Relaxed crystal structures

SrAuH (P-6m2), relaxed in r2SCAN:
{"group": "P-6m2", "cell": {"a": 4.157, "c": 4.461}, "sites": [["Sr", "1a", 0, 0, 0], ["Au", "1d", "1/3", "2/3", 0.5], ["H", "1e", "2/3", "1/3", 0]]}

SrAuH (P4/nmm), relaxed in r2SCAN:
{"group": "P4/nmm", "origin": 2, "cell": {"a": 3.954, "c": 7.834}, "sites": [["Sr", "2c", 0.25, 0.25, 0.1832], ["Au", "2c", 0.25, 0.25, 0.5899], ["H", "2a", 0.75, 0.25, 0]]}

Na2HfH6 (P-62m), relaxed in r2SCAN:
{"group": "P-62m", "cell": {"a": 5.655, "c": 3.18}, "sites": [["Hf", "1a", 0, 0, 0], ["Na", "2d", "1/3", "2/3", 0.5], ["H", "3f", 0.6564, 0, 0], ["H", "3g", 0.2201, 0, 0.5]]}

Na2HfH6 (P-62m), relaxed in r2SCAN:
{"group": "P-62m", "cell": {"a": 5.074, "c": 5.116}, "sites": [["Hf", "1a", 0, 0, 0], ["Na", "2d", "1/3", "2/3", 0.5], ["H", "6i", 0.2974, 0, 0.2309]]}

Li2TiH6 (P-62m), relaxed in r2SCAN:
{"group": "P-62m", "cell": {"a": 4.966, "c": 2.901}, "sites": [["Ti", "1a", 0, 0, 0], ["Li", "2d", "1/3", "2/3", 0.5], ["H", "3f", 0.6374, 0, 0], ["H", "3g", 0.2368, 0, 0.5]]}

NaSrAlH6 (P3m1), relaxed in r2SCAN:
{"group": "P3m1", "cell": {"a": 5.142, "c": 4.201}, "sites": [["Al", "1a", 0, 0, 0], ["Sr", "1b", "1/3", "2/3", 0.2864], ["Na", "1c", "2/3", "1/3", 0.7699], ["H", "3d", 0.1669, 0.8331, 0.7855], ["H", "3d", 0.839, 0.161, 0.2384]]}

NaLaMgH6 (P3m1), relaxed in r2SCAN:
{"group": "P3m1", "cell": {"a": 5.266, "c": 4.037}, "sites": [["Mg", "1a", 0, 0, 0], ["La", "1b", "1/3", "2/3", 0.3174], ["Na", "1c", "2/3", "1/3", 0.7907], ["H", "3d", 0.1905, 0.8095, 0.8153], ["H", "3d", 0.8307, 0.1693, 0.2935]]}

AgAlH4 (I-4), relaxed in r2SCAN:
{"group": "I-4", "cell": {"a": 4.642, "c": 7.566}, "sites": [["Al", "2a", 0, 0, 0], ["Ag", "2c", 0, 0.5, 0.25], ["H", "8g", 0.194, 0.2246, 0.1217]]}

NaCaAlH6 (F-43m), relaxed in r2SCAN:
{"group": "F-43m", "cell": {"a": 7.139}, "sites": [["Al", "4a", 0, 0, 0], ["Ca", "4c", 0.25, 0.25, 0.25], ["Na", "4d", 0.75, 0.75, 0.75], ["H", "24f", 0.2413, 0, 0]]}
